Relaxed crystal structures

AgAl3As2Se2 (C2), relaxed in HSE06:
{"group": "C2", "cell": {"a": 12.836, "b": 5.733, "c": 5.759, "beta": 116.57}, "sites": [["Ag", "2a", 0, 0, 0], ["Al", "2b", 0, 0.4786, 0.5], ["Al", "4c", 0.2502, 0.4927, 0.2358], ["As", "4c", 0.1276, 0.2514, 0.8685], ["Se", "4c", 0.1317, 0.7254, 0.3977]]}

CdAlSbS (R3m), relaxed in HSE06:
{"group": "R3m", "cell": {"a": 4.284, "c": 20.649}, "sites": [["Cd", "3a", 0, 0, 0], ["Al", "3a", 0, 0, 0.4882], ["Sb", "3a", 0, 0, 0.8654], ["S", "3a", 0, 0, 0.3773]]}

CdAlSbS (I212121), relaxed in HSE06:
{"group": "I2_12_12_1", "cell": {"a": 5.673, "b": 5.995, "c": 12.66}, "sites": [["Cd", "4a", 0.2752, 0, 0.25], ["Al", "4b", 0.25, 0.5281, 0], ["Sb", "4c", 0, 0.25, 0.1177], ["S", "4c", 0, 0.25, 0.6022]]}
